Relaxed structures: β-Al0.25In0.25Ga1.5O3/β-AlIn0.5Ga0.5O3 on β-AlIn0.5Ga0.5O3(010)

Each layer is strained to the substrate's lattice, and an alloy is one ordered cell. In a superlattice, the layers' middles were held while the interfaces relaxed.

Bulk beta-Al0.25In0.25Ga1.5O3, strained in its (010) plane (Al0.25In0.25Ga1.5O3), relaxed in r2SCAN:
{"group": "Pm", "cell": {"a": 5.819, "b": 3.066, "c": 12.395, "beta": 102.96}, "sites": [["Al", "1b", 0.6828, 0.5, 0.8414], ["Ga", "1a", 0.1959, 0, 0.9047], ["Ga", "1a", 0.327, 0, 0.6657], ["Ga", "1a", 0.78, 0, 0.0784], ["Ga", "1b", 0.2169, 0.5, 0.4193], ["Ga", "1b", 0.2958, 0.5, 0.1491], ["Ga", "1b", 0.8095, 0.5, 0.6034], ["In", "1a", 0.6838, 0, 0.3413], ["O", "1a", 0.0928, 0, 0.1517], ["O", "1a", 0.2733, 0, 0.5043], ["O", "1a", 0.4434, 0, 0.8296], ["O", "1a", 0.5465, 0, 0.1603], ["O", "1a", 0.7604, 0, 0.5194], ["O", "1a", 0.8794, 0, 0.8368], ["O", "1b", 0.1234, 0.5, 0.6715], ["O", "1b", 0.2453, 0.5, 0.989], ["O", "1b", 0.4146, 0.5, 0.3206], ["O", "1b", 0.5744, 0.5, 0.6836], ["O", "1b", 0.7346, 0.5, 0.994], ["O", "1b", 0.9201, 0.5, 0.3359]]}

A superlattice of the two layers (18 Al, 27 Ga, 11 In and 84 O atoms), relaxed in r2SCAN:
140
Lattice="5.819 0 0 -2.7792 12.0794 0 0 0 21.5076" pbc="T T T"
In 2.98 4.08 -0.002
O 2.949 6.251 0.031
In 0.047 8.037 0.045
O 0.278 10.189 -0.001
Ga 1.301 1.77 1.501
O 1.512 3.824 1.54
O 4.387 3.991 1.521
Al 1.683 10.242 1.515
O -1.314 11.933 1.482
O 1.534 12.071 1.518
Ga 0.07 4.981 1.553
Ga 3.013 7.251 1.589
O 1.496 8.313 1.613
O -1.227 8.138 1.693
O 0.171 6.075 3.044
Ga -1.361 10.95 3.047
Ga 4.33 0.957 3.074
O 0.129 1.835 3.055
O 2.731 1.918 3.071
In 3.024 4.082 3.073
O 2.945 6.225 3.101
Ga 0.062 8.063 3.111
O 0.283 10.045 3.08
O 2.793 10.163 3.069
Ga 1.307 1.801 4.599
O 1.522 3.873 4.599
O 4.421 4.058 4.599
Ga 0.097 5.064 4.599
Ga 3.034 7.289 4.599
O -1.148 8.111 4.599
O 1.442 8.257 4.599
Al 1.635 10.164 4.599
O -1.321 11.946 4.599
O 1.512 12.007 4.599
Ga 4.321 0.947 6.132
O 0.118 1.833 6.132
O 2.735 1.936 6.132
In 3.031 4.122 6.132
O 0.189 6.091 6.132
O 2.981 6.274 6.132
Ga 0.053 8.042 6.132
O 0.275 10.02 6.132
O 2.791 10.108 6.132
Ga -1.375 10.929 6.132
O -1.147 8.096 7.643
Ga 1.296 1.791 7.683
O 1.511 3.859 7.662
O 4.422 4.043 7.669
Ga 0.092 5.063 7.67
Ga 3.035 7.277 7.664
O 1.454 8.269 7.673
Al 1.643 10.2 7.682
O -1.314 11.953 7.663
O 1.52 12.039 7.681
Ga 0.068 8.07 9.146
Ga 4.345 0.969 9.231
O 2.722 1.903 9.249
In 3.011 4.068 9.191
O 0.184 6.066 9.225
O 2.948 6.215 9.166
O 0.284 10.061 9.189
O 2.797 10.2 9.21
Ga -1.353 10.984 9.231
O 0.17 1.803 9.274
O -1.22 8.132 10.565
O 1.496 3.753 10.736
O 4.381 3.998 10.735
Ga 0.083 4.956 10.71
Ga 3.016 7.248 10.678
O 1.504 8.321 10.651
O 4.317 0.018 10.805
Al 1.336 1.758 10.779
Al 1.686 10.262 10.762
O -1.301 11.982 10.787
O 2.949 6.243 12.237
In 0.053 8.031 12.22
Al 4.359 0.999 12.289
O 0.163 1.758 12.288
O 2.759 1.871 12.261
In 2.981 4.064 12.261
O 0.183 5.898 12.293
O 0.278 10.191 12.265
O 2.874 10.258 12.278
Al -1.332 11.044 12.292
O 4.331 0.094 13.814
Al 1.315 1.735 13.815
O 1.488 3.698 13.807
O 4.344 3.933 13.81
Ga 0.056 4.871 13.814
Ga 2.988 7.216 13.805
O -1.297 8.154 13.792
O 1.547 8.374 13.801
Al 1.719 10.326 13.82
O -1.295 11.967 13.808
Al 4.361 1.001 15.349
O 0.17 1.746 15.349
O 2.751 1.848 15.349
In 2.965 4.018 15.349
O 0.145 5.89 15.349
O 2.895 6.189 15.349
In 0.075 8.062 15.349
O 0.289 10.231 15.349
O 2.87 10.334 15.349
Al -1.321 11.079 15.349
O 4.333 0.11 16.889
Al 1.314 1.728 16.889
O 1.477 3.695 16.889
O 4.344 3.929 16.889
Ga 0.051 4.875 16.889
Ga 2.989 7.204 16.889
O -1.304 8.15 16.889
O 1.563 8.384 16.889
Al 1.726 10.352 16.889
O -1.293 11.969 16.889
Al 4.363 1.008 18.411
O 0.17 1.754 18.416
O 2.75 1.852 18.43
In 2.966 4.039 18.423
O 0.145 5.891 18.42
O 2.902 6.205 18.439
In 0.067 8.048 18.434
O 0.29 10.214 18.411
O 2.88 10.3 18.411
Al -1.319 11.06 18.417
O 4.327 0.043 19.894
Al 1.341 1.738 19.926
O 1.494 3.722 19.95
Al 1.724 10.299 19.94
O 4.343 3.945 19.96
Ga 0.056 4.873 19.958
Ga 2.99 7.227 19.977
O -1.305 8.178 19.986
O 1.541 8.368 19.974
O -1.301 11.957 19.956
O 0.171 1.812 21.423
O 2.715 1.902 21.449
Ga 4.344 0.988 21.471
O 0.172 5.911 21.472
O 2.863 10.251 21.492
Al -1.338 11.025 21.469
